Relaxed structures from a DFT study of these cases:
- a 2-atom Au cluster on Si(111), with one CH3 on each top Si atom
- a single Au adatom on Si(111), with one CH3 on each top Si atom
- a 3-atom Au cluster on Si(111), with one CH3 on each top Si atom
- a 4-atom Au cluster on Si(111), with one CH3 on each top Si atom
- a 5-atom Au cluster on Si(111), with one CH3 on each top Si atom
- a 6-atom Au cluster on Si(111), with one CH3 on each top Si atom

They can include metastable forms and reference structures, such as a clean host or a free molecule. Learned potentials proposed many of the starting structures, and made any amorphous part.

A slab (AuC9H36Si54, net moment 0.8 μB), relaxed in r2SCAN+rVV10 with the first 27 atoms held:
100
Lattice="11.531 0 0 -5.7655 9.9861 0 0 0 29.4" pbc="T T F"
H 1.919 1.111 2
H 5.762 1.111 2
H 9.606 1.111 2
H -0.003 4.44 2
H 3.841 4.44 2
H 7.684 4.44 2
H -1.925 7.769 2
H 1.919 7.769 2
H 5.762 7.769 2
Si 1.919 1.111 3.496
Si 5.762 1.111 3.496
Si 9.606 1.111 3.496
Si -0.003 4.44 3.496
Si 3.841 4.44 3.496
Si 7.684 4.44 3.496
Si -1.925 7.769 3.496
Si 1.919 7.769 3.496
Si 5.762 7.769 3.496
Si 3.841 0.002 4.28
Si 7.684 0.002 4.28
Si 11.528 0.002 4.28
Si 1.919 3.33 4.28
Si 5.762 3.33 4.28
Si 9.606 3.33 4.28
Si -0.003 6.659 4.28
Si 3.841 6.659 4.28
Si 7.684 6.659 4.28
Si 3.84 0.002 6.628
Si 7.682 0.002 6.628
Si 11.527 0.002 6.625
Si 1.919 3.331 6.628
Si 5.761 3.33 6.628
Si 9.605 3.33 6.628
Si -0.004 6.659 6.629
Si 3.84 6.659 6.628
Si 7.683 6.658 6.628
Si -0.003 2.22 7.41
Si 3.84 2.221 7.417
Si 7.683 2.221 7.416
Si -1.926 5.549 7.416
Si 5.761 5.549 7.417
Si 1.918 5.55 7.415
Si -3.849 8.878 7.41
Si -0.005 8.879 7.416
Si 3.84 8.88 7.41
Si -0.004 2.219 9.757
Si 3.84 2.222 9.766
Si 7.682 2.221 9.766
Si -1.927 5.549 9.765
Si 1.918 5.55 9.764
Si 5.761 5.549 9.766
Si -3.85 8.88 9.756
Si -0.004 8.879 9.765
Si 3.842 8.88 9.756
Si -0.005 4.437 10.549
Si -1.93 7.771 10.549
Si 1.921 7.771 10.548
Si 1.917 1.111 10.553
Si 5.761 1.111 10.56
Si 9.606 1.112 10.553
Si 3.838 4.441 10.56
Si 7.683 4.441 10.56
Si 5.761 7.77 10.553
C 0.012 4.402 12.449
C -1.971 7.775 12.449
C 1.942 7.803 12.448
C 1.918 1.101 12.457
C 5.764 1.107 12.465
C 9.612 1.119 12.456
C 3.832 4.441 12.465
C 7.683 4.444 12.464
C 5.75 7.774 12.457
H 1.314 0.279 12.844
H 2.93 0.984 12.846
H 10.625 1.006 12.845
H 9.208 2.056 12.843
H -0.623 3.606 12.842
H 1.022 4.244 12.828
H -2.62 6.983 12.826
H 5.145 6.953 12.844
H 2.949 7.652 12.842
H -2.338 8.725 12.841
H 5.336 8.706 12.843
H 1.573 8.757 12.827
H 5.186 0.27 12.859
H 9.006 0.304 12.856
H 6.78 1.021 12.854
H 1.51 2.031 12.855
H 5.333 2.03 12.858
H 3.243 3.607 12.853
H 7.096 3.612 12.857
H 4.845 4.347 12.86
H 8.697 4.358 12.86
H -0.345 5.351 12.876
H 3.4 5.363 12.858
H 7.253 5.369 12.852
H 1.299 7.019 12.873
H -0.974 7.602 12.879
H 6.759 7.664 12.856
Au -0.012 6.669 14.93

A slab (AuC9H36Si54, net moment 0.8 μB), relaxed in r2SCAN+rVV10 with the first 27 atoms held:
100
Lattice="11.531 0 0 -5.7655 9.9861 0 0 0 29.4" pbc="T T F"
H 1.919 1.111 2
H 5.762 1.111 2
H 9.606 1.111 2
H -0.003 4.44 2
H 3.841 4.44 2
H 7.684 4.44 2
H -1.925 7.769 2
H 1.919 7.769 2
H 5.762 7.769 2
Si 1.919 1.111 3.496
Si 5.762 1.111 3.496
Si 9.606 1.111 3.496
Si -0.003 4.44 3.496
Si 3.841 4.44 3.496
Si 7.684 4.44 3.496
Si -1.925 7.769 3.496
Si 1.919 7.769 3.496
Si 5.762 7.769 3.496
Si 3.841 0.002 4.28
Si 7.684 0.002 4.28
Si 11.528 0.002 4.28
Si 1.919 3.33 4.28
Si 5.762 3.33 4.28
Si 9.606 3.33 4.28
Si -0.003 6.659 4.28
Si 3.841 6.659 4.28
Si 7.684 6.659 4.28
Si 3.842 0.001 6.628
Si 7.685 -0.001 6.627
Si 11.529 0.001 6.627
Si 1.921 3.33 6.627
Si 5.764 3.33 6.627
Si 9.607 3.329 6.624
Si -0.002 6.658 6.627
Si 3.842 6.658 6.627
Si 7.684 6.659 6.627
Si -0.002 2.221 7.409
Si 3.843 2.22 7.415
Si 7.686 2.219 7.409
Si -1.925 5.548 7.409
Si 1.92 5.549 7.414
Si 5.763 5.548 7.414
Si -3.846 8.878 7.414
Si -0.002 8.876 7.414
Si 3.842 8.877 7.414
Si -0.002 2.221 9.755
Si 3.844 2.22 9.763
Si 7.69 2.22 9.755
Si -1.922 5.546 9.755
Si 1.923 5.549 9.762
Si 5.765 5.548 9.763
Si -3.844 8.877 9.763
Si 0.001 8.876 9.763
Si 3.844 8.876 9.762
Si 1.919 1.112 10.547
Si 5.769 1.111 10.547
Si -1.922 7.764 10.547
Si 9.61 1.111 10.55
Si -0.001 4.439 10.55
Si 3.843 4.438 10.557
Si 7.687 4.437 10.55
Si 1.922 7.768 10.557
Si 5.766 7.767 10.556
C 1.899 1.145 12.447
C 5.804 1.109 12.447
C -1.944 7.733 12.447
C 9.621 1.113 12.454
C -0.013 4.448 12.454
C 3.836 4.436 12.461
C 7.682 4.424 12.454
C 1.921 7.772 12.461
C 5.768 7.763 12.461
H 6.459 0.323 12.825
H 10.223 0.29 12.842
H 0.897 0.971 12.842
H 10.039 2.044 12.841
H 2.246 2.108 12.824
H 6.157 2.062 12.845
H 8.28 3.597 12.841
H -1.03 4.345 12.837
H 6.667 4.312 12.838
H 2.818 4.356 12.846
H 0.397 5.382 12.842
H -1.299 6.948 12.846
H 6.345 6.922 12.849
H -2.954 7.561 12.822
H 2.358 8.693 12.85
H 2.561 0.376 12.872
H 4.805 0.924 12.867
H 8.611 1.008 12.853
H 0.582 3.627 12.857
H 4.407 3.594 12.857
H 4.271 5.355 12.856
H 8.092 5.352 12.856
H 2.5 6.935 12.855
H 0.906 7.695 12.854
H 4.752 7.68 12.852
H -1.603 8.689 12.871
H 6.208 8.679 12.858
Au 3.829 0.014 14.926

A slab (AuC9H36Si54, net moment 0.7 μB), relaxed in PBEsol with the first 27 atoms held:
100
Lattice="11.531 0 0 -5.7655 9.9861 0 0 0 29.4" pbc="T T F"
H 1.919 1.111 2
H 5.762 1.111 2
H 9.606 1.111 2
H -0.003 4.44 2
H 3.841 4.44 2
H 7.684 4.44 2
H -1.925 7.769 2
H 1.919 7.769 2
H 5.762 7.769 2
Si 1.919 1.111 3.496
Si 5.762 1.111 3.496
Si 9.606 1.111 3.496
Si -0.003 4.44 3.496
Si 3.841 4.44 3.496
Si 7.684 4.44 3.496
Si -1.925 7.769 3.496
Si 1.919 7.769 3.496
Si 5.762 7.769 3.496
Si 3.841 0.002 4.28
Si 7.684 0.002 4.28
Si 11.528 0.002 4.28
Si 1.919 3.33 4.28
Si 5.762 3.33 4.28
Si 9.606 3.33 4.28
Si -0.003 6.659 4.28
Si 3.841 6.659 4.28
Si 7.684 6.659 4.28
Si 3.841 0.001 6.625
Si 7.681 0.002 6.625
Si 11.529 0.002 6.619
Si -1.924 3.33 6.625
Si 1.921 3.334 6.625
Si 5.763 3.33 6.625
Si -0.003 6.659 6.627
Si 3.841 6.66 6.625
Si 7.686 6.655 6.625
Si 0 2.22 7.403
Si 3.841 2.221 7.412
Si 7.685 2.221 7.411
Si -1.923 5.548 7.418
Si 5.762 5.549 7.412
Si 1.919 5.552 7.418
Si -3.848 8.876 7.404
Si -0.005 8.877 7.419
Si 3.841 8.881 7.404
Si -0.001 2.222 9.745
Si -3.846 8.877 9.746
Si 3.839 8.879 9.745
Si 3.842 2.221 9.757
Si 7.684 2.222 9.757
Si 5.762 5.549 9.758
Si -1.922 5.551 9.767
Si 1.918 5.551 9.767
Si -0.003 8.877 9.767
Si 1.918 1.108 10.543
Si 9.61 1.113 10.543
Si 5.76 7.772 10.544
Si 5.763 1.112 10.555
Si -0.001 4.435 10.555
Si 3.841 4.44 10.555
Si 7.685 4.441 10.555
Si -1.93 7.77 10.557
Si 1.922 7.773 10.556
C 1.929 1.073 12.444
C 9.633 1.138 12.444
C 0.044 4.356 12.444
C -2.015 7.768 12.447
C 5.73 7.776 12.445
C 1.973 7.855 12.446
C 5.769 1.119 12.457
C 3.84 4.43 12.457
C 7.676 4.442 12.457
H 1.295 0.257 12.824
H 2.95 0.913 12.824
H 6.795 1.029 12.847
H 10.657 0.997 12.825
H 5.339 2.055 12.848
H 9.261 2.102 12.824
H -0.698 3.642 12.835
H 3.246 3.587 12.843
H 7.067 3.611 12.847
H 1.039 4.029 12.784
H 7.256 5.382 12.847
H 5.099 6.959 12.827
H -2.783 7.056 12.79
H 2.966 7.582 12.833
H 5.324 8.725 12.83
H -2.276 8.763 12.84
H 1.747 8.878 12.785
H 5.184 0.278 12.859
H 9.002 0.34 12.863
H 1.554 2.018 12.865
H 4.864 4.331 12.85
H 8.696 4.34 12.859
H -0.144 5.34 12.939
H 3.404 5.357 12.86
H 1.223 7.191 12.946
H -1.061 7.454 12.936
H 6.742 7.647 12.86
Au 0.028 6.648 14.836

A slab (AuC9H36Si54, net moment 0.7 μB), relaxed in rev-vdW-DF2 with the first 27 atoms held:
100
Lattice="11.531 0 0 -5.7655 9.9861 0 0 0 29.4" pbc="T T F"
H 1.919 1.111 2
H 5.762 1.111 2
H 9.606 1.111 2
H -0.003 4.44 2
H 3.841 4.44 2
H 7.684 4.44 2
H -1.925 7.769 2
H 1.919 7.769 2
H 5.762 7.769 2
Si 1.919 1.111 3.496
Si 5.762 1.111 3.496
Si 9.606 1.111 3.496
Si -0.003 4.44 3.496
Si 3.841 4.44 3.496
Si 7.684 4.44 3.496
Si -1.925 7.769 3.496
Si 1.919 7.769 3.496
Si 5.762 7.769 3.496
Si 3.841 0.002 4.28
Si 7.684 0.002 4.28
Si 11.528 0.002 4.28
Si 1.919 3.33 4.28
Si 5.762 3.33 4.28
Si 9.606 3.33 4.28
Si -0.003 6.659 4.28
Si 3.841 6.659 4.28
Si 7.684 6.659 4.28
Si -0.003 0.003 6.631
Si 3.841 0.002 6.636
Si 7.682 0.002 6.636
Si 1.92 3.332 6.636
Si 5.762 3.33 6.636
Si 9.606 3.33 6.636
Si -0.003 6.659 6.637
Si 3.841 6.659 6.636
Si 7.685 6.657 6.636
Si -0.002 2.221 7.429
Si 3.841 2.221 7.436
Si 7.683 2.221 7.435
Si -1.924 5.548 7.437
Si 5.762 5.549 7.435
Si 1.919 5.551 7.437
Si -3.848 8.878 7.427
Si -0.005 8.878 7.437
Si 3.842 8.881 7.426
Si -0.002 2.225 9.782
Si 3.842 2.221 9.792
Si 7.683 2.221 9.791
Si 5.761 5.55 9.79
Si -1.924 5.551 9.794
Si 1.917 5.551 9.794
Si -3.847 8.879 9.779
Si -0.002 8.877 9.794
Si 3.842 8.881 9.777
Si 1.917 1.11 10.585
Si 5.763 1.109 10.597
Si 9.609 1.113 10.585
Si -0.003 4.44 10.596
Si 3.839 4.441 10.595
Si 7.684 4.441 10.593
Si -1.929 7.771 10.589
Si 1.924 7.772 10.586
Si 5.761 7.772 10.584
C 1.921 1.095 12.497
C 5.76 1.103 12.51
C 9.618 1.124 12.496
C 0.016 4.384 12.5
C 3.838 4.439 12.507
C 7.679 4.439 12.505
C -1.999 7.771 12.491
C 1.969 7.827 12.488
C 5.748 7.774 12.496
H -2.692 6.995 12.847
H 1.305 0.273 12.885
H 5.174 0.259 12.903
H 9.002 0.309 12.901
H 2.94 0.963 12.886
H 6.781 1.011 12.907
H 10.638 1 12.887
H 1.524 2.035 12.903
H 5.327 2.033 12.906
H 9.222 2.072 12.886
H -0.65 3.592 12.871
H 3.243 3.602 12.899
H 7.083 3.601 12.896
H 1.029 4.169 12.869
H 4.859 4.34 12.902
H 8.699 4.347 12.905
H 3.407 5.369 12.905
H 7.249 5.371 12.899
H 5.13 6.952 12.885
H 2.986 7.648 12.864
H 6.762 7.654 12.901
H -2.352 8.737 12.877
H 5.338 8.716 12.887
H 1.647 8.813 12.851
H -0.295 5.335 12.97
H 1.3 7.085 12.962
H -1.021 7.561 12.965
Au 0.005 6.843 15.179

A slab (Au2C9H36Si54), relaxed in r2SCAN+rVV10 with the first 27 atoms held:
101
Lattice="11.531 0 0 -5.7655 9.9861 0 0 0 29.4" pbc="T T F"
H 1.919 1.111 2
H 5.762 1.111 2
H 9.606 1.111 2
H -0.003 4.44 2
H 3.841 4.44 2
H 7.684 4.44 2
H -1.925 7.769 2
H 1.919 7.769 2
H 5.762 7.769 2
Si 1.919 1.111 3.496
Si 5.762 1.111 3.496
Si 9.606 1.111 3.496
Si -0.003 4.44 3.496
Si 3.841 4.44 3.496
Si 7.684 4.44 3.496
Si -1.925 7.769 3.496
Si 1.919 7.769 3.496
Si 5.762 7.769 3.496
Si 3.841 0.002 4.28
Si 7.684 0.002 4.28
Si 11.528 0.002 4.28
Si 1.919 3.33 4.28
Si 5.762 3.33 4.28
Si 9.606 3.33 4.28
Si -0.003 6.659 4.28
Si 3.841 6.659 4.28
Si 7.684 6.659 4.28
Si 3.835 0.006 6.631
Si 7.683 0.005 6.632
Si 11.527 0.004 6.632
Si 1.917 3.327 6.63
Si 5.76 3.332 6.632
Si 9.604 3.332 6.632
Si -0.008 6.66 6.631
Si 3.84 6.661 6.632
Si 7.681 6.661 6.632
Si -0.008 2.223 7.425
Si 3.837 2.224 7.43
Si 7.679 2.225 7.426
Si 1.913 5.548 7.414
Si -1.931 5.552 7.425
Si 5.758 5.552 7.427
Si -3.851 8.881 7.426
Si -0.01 8.883 7.417
Si 3.838 8.882 7.425
Si -0.005 2.223 9.776
Si 3.837 2.226 9.784
Si 7.681 2.228 9.778
Si 1.912 5.533 9.764
Si -1.932 5.554 9.777
Si 5.759 5.556 9.779
Si -3.852 8.885 9.778
Si -0.024 8.893 9.767
Si 3.848 8.89 9.779
Si 1.904 7.768 10.502
Si 1.913 1.117 10.581
Si 5.759 1.121 10.582
Si 9.6 1.124 10.581
Si -0.016 4.442 10.576
Si 3.837 4.448 10.58
Si 7.676 4.446 10.58
Si -1.935 7.772 10.577
Si 5.761 7.772 10.583
C 1.859 7.736 12.432
C 1.907 1.113 12.484
C 5.752 1.122 12.486
C 9.603 1.134 12.483
C -0.017 4.439 12.48
C 7.674 4.444 12.483
C 3.82 4.46 12.484
C -1.93 7.772 12.481
C 5.777 7.771 12.484
H 2.27 8.741 12.704
H 2.482 6.899 12.765
H 0.84 7.627 12.798
H 2.524 0.302 12.874
H 6.384 0.332 12.896
H 10.195 0.31 12.887
H 0.897 0.983 12.876
H 4.742 0.976 12.873
H 8.593 1.038 12.888
H 2.301 2.052 12.877
H 6.123 2.073 12.873
H 10.024 2.064 12.868
H 0.6 3.627 12.869
H 8.285 3.629 12.874
H 4.439 3.656 12.885
H -1.028 4.306 12.868
H 2.808 4.324 12.87
H 6.663 4.323 12.875
H 0.373 5.376 12.88
H 4.206 5.402 12.879
H 8.073 5.381 12.875
H -1.331 6.948 12.872
H 6.41 6.969 12.868
H 4.776 7.628 12.903
H -2.941 7.663 12.876
H -1.518 8.704 12.873
H 6.156 8.715 12.877
Au 2.796 8.38 14.591
Au 3.7 8.871 16.839

A slab (Au2C9H36Si54), relaxed in r2SCAN+rVV10 with the first 27 atoms held:
101
Lattice="11.531 0 0 -5.7655 9.9861 0 0 0 29.4" pbc="T T F"
H 1.919 1.111 2
H 5.762 1.111 2
H 9.606 1.111 2
H -0.003 4.44 2
H 3.841 4.44 2
H 7.684 4.44 2
H -1.925 7.769 2
H 1.919 7.769 2
H 5.762 7.769 2
Si 1.919 1.111 3.496
Si 5.762 1.111 3.496
Si 9.606 1.111 3.496
Si -0.003 4.44 3.496
Si 3.841 4.44 3.496
Si 7.684 4.44 3.496
Si -1.925 7.769 3.496
Si 1.919 7.769 3.496
Si 5.762 7.769 3.496
Si 3.841 0.002 4.28
Si 7.684 0.002 4.28
Si 11.528 0.002 4.28
Si 1.919 3.33 4.28
Si 5.762 3.33 4.28
Si 9.606 3.33 4.28
Si -0.003 6.659 4.28
Si 3.841 6.659 4.28
Si 7.684 6.659 4.28
Si 3.843 0.005 6.625
Si 7.682 0.003 6.629
Si 11.525 0.003 6.629
Si 1.917 3.33 6.629
Si 5.763 3.328 6.628
Si 9.605 3.33 6.629
Si -0.005 6.659 6.628
Si 3.837 6.658 6.629
Si 7.685 6.658 6.628
Si -0.005 2.221 7.415
Si 3.84 2.222 7.411
Si 7.685 2.22 7.417
Si -1.926 5.548 7.414
Si 1.916 5.549 7.414
Si 5.761 5.548 7.407
Si -3.845 8.881 7.4
Si -0.005 8.878 7.411
Si 3.837 8.877 7.411
Si -3.828 8.89 9.747
Si -0.006 2.22 9.766
Si 3.842 2.221 9.76
Si 7.684 2.219 9.768
Si -1.925 5.548 9.764
Si 1.914 5.549 9.763
Si 5.763 5.536 9.756
Si -0.003 8.88 9.759
Si 3.825 8.881 9.762
Si 3.835 4.439 10.55
Si 5.772 7.773 10.485
Si 1.919 1.117 10.553
Si 5.761 1.111 10.556
Si 9.606 1.11 10.561
Si -0.005 4.438 10.558
Si 7.686 4.439 10.558
Si -1.921 7.766 10.551
Si 1.909 7.764 10.56
C 5.824 7.821 12.415
C 1.927 1.124 12.458
C 5.758 1.113 12.46
C 9.607 1.095 12.467
C -0.014 4.44 12.462
C 3.831 4.436 12.452
C 7.674 4.442 12.462
C -1.936 7.775 12.456
C 1.872 7.773 12.46
H 5.194 6.933 12.698
H 5.403 8.78 12.734
H 2.941 1.02 12.847
H 5.346 2.045 12.849
H 1.517 2.059 12.842
H -0.617 3.617 12.85
H 3.215 3.624 12.843
H -0.432 5.371 12.849
H 3.432 5.373 12.848
H -2.54 6.955 12.849
H 6.841 7.706 12.786
H -2.346 8.71 12.841
H 1.463 8.71 12.843
H 1.328 0.308 12.867
H 5.156 0.292 12.853
H 9.016 0.264 12.858
H 6.769 1.004 12.856
H 10.62 0.999 12.863
H 9.185 2.019 12.866
H 7.053 3.632 12.85
H 0.994 4.336 12.864
H 4.838 4.312 12.855
H 8.681 4.311 12.862
H 7.278 5.379 12.859
H 1.262 6.958 12.854
H -0.927 7.665 12.857
H 2.872 7.655 12.894
Au 4.755 7.338 14.552
Au 3.711 7.064 16.777

A slab (Au2C9H36Si54), relaxed in r2SCAN+rVV10 with the first 27 atoms held:
101
Lattice="11.531 0 0 -5.7655 9.9861 0 0 0 29.4" pbc="T T F"
H 1.919 1.111 2
H 5.762 1.111 2
H 9.606 1.111 2
H -0.003 4.44 2
H 3.841 4.44 2
H 7.684 4.44 2
H -1.925 7.769 2
H 1.919 7.769 2
H 5.762 7.769 2
Si 1.919 1.111 3.496
Si 5.762 1.111 3.496
Si 9.606 1.111 3.496
Si -0.003 4.44 3.496
Si 3.841 4.44 3.496
Si 7.684 4.44 3.496
Si -1.925 7.769 3.496
Si 1.919 7.769 3.496
Si 5.762 7.769 3.496
Si 3.841 0.002 4.28
Si 7.684 0.002 4.28
Si 11.528 0.002 4.28
Si 1.919 3.33 4.28
Si 5.762 3.33 4.28
Si 9.606 3.33 4.28
Si -0.003 6.659 4.28
Si 3.841 6.659 4.28
Si 7.684 6.659 4.28
Si 3.84 0.003 6.629
Si 7.683 0.002 6.628
Si 1.92 3.332 6.629
Si 5.761 3.332 6.628
Si 9.604 3.329 6.627
Si -0.003 6.661 6.629
Si 3.84 6.661 6.628
Si 7.68 6.662 6.626
Si 5.763 9.985 6.627
Si -0.003 2.218 7.404
Si 3.841 2.221 7.415
Si 7.682 2.221 7.413
Si -1.929 5.551 7.401
Si 1.918 5.551 7.415
Si 5.761 5.551 7.413
Si -3.845 8.879 7.417
Si -0.004 8.88 7.414
Si 3.84 8.88 7.413
Si -1.944 5.559 9.748
Si -0.004 2.202 9.751
Si 3.841 2.222 9.764
Si 7.682 2.22 9.762
Si 1.927 5.557 9.767
Si 5.759 5.553 9.762
Si -3.847 8.878 9.768
Si -0.003 8.881 9.763
Si 3.842 8.878 9.761
Si -0.015 4.435 10.483
Si 1.923 1.112 10.559
Si 5.761 1.112 10.557
Si 9.602 1.11 10.554
Si 3.844 4.438 10.559
Si 7.677 4.439 10.553
Si -1.922 7.771 10.557
Si 1.919 7.777 10.559
Si 5.762 7.77 10.559
C -0.07 4.414 12.413
C 1.927 1.109 12.463
C 5.764 1.114 12.462
C 9.611 1.121 12.459
C 3.861 4.442 12.462
C 7.672 4.445 12.459
C -1.915 7.752 12.462
C 1.934 7.807 12.46
C 5.762 7.777 12.463
H 1.003 4.254 12.697
H -0.476 5.378 12.741
H 2.94 0.975 12.848
H 10.627 1.038 12.85
H 9.176 2.044 12.848
H -0.685 3.595 12.783
H 7.072 3.622 12.849
H 4.877 4.34 12.846
H 7.253 5.376 12.845
H 5.365 8.718 12.848
H 1.541 8.752 12.839
H 1.311 0.299 12.857
H 5.179 0.281 12.856
H 9.031 0.288 12.86
H 6.778 1.022 12.853
H 1.545 2.046 12.872
H 5.336 2.038 12.853
H 3.27 3.62 12.871
H 8.68 4.341 12.863
H 3.448 5.37 12.864
H -2.532 6.94 12.851
H 1.327 7.005 12.89
H 5.148 6.969 12.863
H -0.905 7.626 12.856
H 2.946 7.684 12.851
H 6.773 7.657 12.854
H -2.309 8.688 12.862
Au 0.968 4.983 14.537
Au 1.895 5.627 16.738

A slab (Au2C9H36Si54), relaxed in PBEsol with the first 27 atoms held:
101
Lattice="11.531 0 0 -5.7655 9.9861 0 0 0 29.4" pbc="T T F"
H 1.919 1.111 2
H 5.762 1.111 2
H 9.606 1.111 2
H -0.003 4.44 2
H 3.841 4.44 2
H 7.684 4.44 2
H -1.925 7.769 2
H 1.919 7.769 2
H 5.762 7.769 2
Si 1.919 1.111 3.496
Si 5.762 1.111 3.496
Si 9.606 1.111 3.496
Si -0.003 4.44 3.496
Si 3.841 4.44 3.496
Si 7.684 4.44 3.496
Si -1.925 7.769 3.496
Si 1.919 7.769 3.496
Si 5.762 7.769 3.496
Si 3.841 0.002 4.28
Si 7.684 0.002 4.28
Si 11.528 0.002 4.28
Si 1.919 3.33 4.28
Si 5.762 3.33 4.28
Si 9.606 3.33 4.28
Si -0.003 6.659 4.28
Si 3.841 6.659 4.28
Si 7.684 6.659 4.28
Si 3.842 0.002 6.626
Si 7.684 0.001 6.625
Si 1.921 3.331 6.626
Si 5.762 3.331 6.625
Si 9.605 3.328 6.625
Si -0.003 6.661 6.626
Si 3.84 6.66 6.625
Si 7.68 6.662 6.623
Si 5.764 9.985 6.624
Si -0.002 2.218 7.4
Si 3.842 2.221 7.408
Si 7.683 2.22 7.407
Si 5.761 5.55 7.406
Si -1.929 5.551 7.394
Si 1.919 5.551 7.409
Si -3.844 8.879 7.41
Si -0.002 8.879 7.41
Si 3.841 8.879 7.407
Si -0.002 2.2 9.747
Si -1.944 5.558 9.738
Si 3.844 2.221 9.755
Si 7.682 2.219 9.753
Si 1.93 5.558 9.759
Si 5.761 5.553 9.752
Si -3.845 8.877 9.758
Si 0 8.878 9.757
Si 3.841 8.876 9.754
Si 5.763 1.11 10.548
Si 9.601 1.108 10.545
Si -0.012 4.436 10.472
Si 7.678 4.437 10.543
Si -1.92 7.77 10.548
Si 5.764 7.77 10.547
Si 1.926 1.11 10.55
Si 3.846 4.437 10.55
Si 1.92 7.775 10.558
C 9.605 1.116 12.45
C -0.094 4.43 12.408
C 7.668 4.44 12.447
C 1.93 1.105 12.454
C 5.764 1.112 12.452
C 3.86 4.443 12.453
C -1.914 7.751 12.452
C 1.949 7.803 12.459
C 5.768 7.773 12.451
H 1.001 4.3 12.693
H -0.544 5.403 12.692
H 1.268 0.319 12.847
H 5.142 0.294 12.847
H 8.989 0.294 12.847
H 2.944 0.916 12.839
H 6.784 0.98 12.845
H 10.626 0.994 12.845
H 5.367 2.061 12.846
H 9.197 2.061 12.843
H -0.706 3.588 12.758
H 7.022 3.636 12.834
H 4.881 4.308 12.839
H 7.287 5.396 12.838
H -2.571 6.958 12.843
H 5.125 6.973 12.85
H 6.785 7.618 12.842
H 2.977 7.696 12.838
H 5.397 8.732 12.843
H 1.545 8.753 12.844
H 1.594 2.069 12.869
H 3.238 3.632 12.864
H 8.677 4.286 12.858
H 3.471 5.393 12.853
H 1.355 6.984 12.909
H -0.901 7.581 12.851
H -2.274 8.71 12.855
Au 0.801 4.994 14.502
Au 1.5 5.596 16.796

A slab (Au2C9H36Si54), relaxed in rev-vdW-DF2 with the first 27 atoms held:
101
Lattice="11.531 0 0 -5.7655 9.9861 0 0 0 29.4" pbc="T T F"
H 1.919 1.111 2
H 5.762 1.111 2
H 9.606 1.111 2
H -0.003 4.44 2
H 3.841 4.44 2
H 7.684 4.44 2
H -1.925 7.769 2
H 1.919 7.769 2
H 5.762 7.769 2
Si 1.919 1.111 3.496
Si 5.762 1.111 3.496
Si 9.606 1.111 3.496
Si -0.003 4.44 3.496
Si 3.841 4.44 3.496
Si 7.684 4.44 3.496
Si -1.925 7.769 3.496
Si 1.919 7.769 3.496
Si 5.762 7.769 3.496
Si 3.841 0.002 4.28
Si 7.684 0.002 4.28
Si 11.528 0.002 4.28
Si 1.919 3.33 4.28
Si 5.762 3.33 4.28
Si 9.606 3.33 4.28
Si -0.003 6.659 4.28
Si 3.841 6.659 4.28
Si 7.684 6.659 4.28
Si 3.841 0.001 6.637
Si 7.684 0.001 6.637
Si 1.921 3.33 6.637
Si 5.762 3.33 6.637
Si 9.604 3.328 6.636
Si -0.003 6.66 6.637
Si 3.841 6.66 6.636
Si 7.68 6.662 6.634
Si 5.763 9.983 6.635
Si -0.002 2.217 7.42
Si 3.842 2.22 7.43
Si 7.683 2.22 7.43
Si 1.919 5.55 7.429
Si 5.762 5.55 7.429
Si -1.929 5.551 7.417
Si -3.845 8.879 7.433
Si -0.003 8.879 7.431
Si 3.84 8.878 7.431
Si -0.003 2.202 9.777
Si 3.844 2.22 9.787
Si 7.683 2.219 9.787
Si -1.945 5.56 9.771
Si 1.931 5.556 9.789
Si 5.762 5.553 9.785
Si -3.847 8.879 9.792
Si -0.001 8.879 9.788
Si 3.841 8.876 9.789
Si -0.013 4.438 10.509
Si 1.924 1.113 10.589
Si 5.763 1.11 10.588
Si 9.602 1.109 10.585
Si 3.848 4.437 10.586
Si 7.679 4.437 10.584
Si -1.922 7.772 10.586
Si 1.919 7.773 10.592
Si 5.763 7.769 10.589
C 1.926 1.108 12.503
C 5.765 1.108 12.502
C 9.607 1.113 12.501
C -0.079 4.416 12.452
C 3.863 4.439 12.498
C 7.681 4.442 12.498
C -1.914 7.755 12.5
C 1.923 7.782 12.505
C 5.763 7.772 12.502
H 1.005 4.276 12.732
H -0.69 3.572 12.794
H -0.501 5.374 12.792
H 1.28 0.31 12.896
H 5.152 0.286 12.896
H 9.005 0.283 12.897
H 2.94 0.942 12.892
H 6.785 0.984 12.895
H 10.628 1.005 12.897
H 9.187 2.049 12.898
H 1.567 2.062 12.916
H 5.362 2.05 12.9
H 3.249 3.625 12.908
H 7.05 3.632 12.891
H 4.883 4.313 12.885
H 8.693 4.301 12.903
H 3.468 5.383 12.902
H 7.292 5.391 12.892
H -2.548 6.947 12.893
H 1.302 6.974 12.922
H 5.13 6.966 12.9
H -0.898 7.611 12.895
H 2.94 7.647 12.901
H 6.778 7.63 12.898
H -2.296 8.703 12.903
H 1.534 8.734 12.895
H 5.379 8.725 12.894
Au 0.888 4.704 14.688
Au 1.717 5.068 17.017
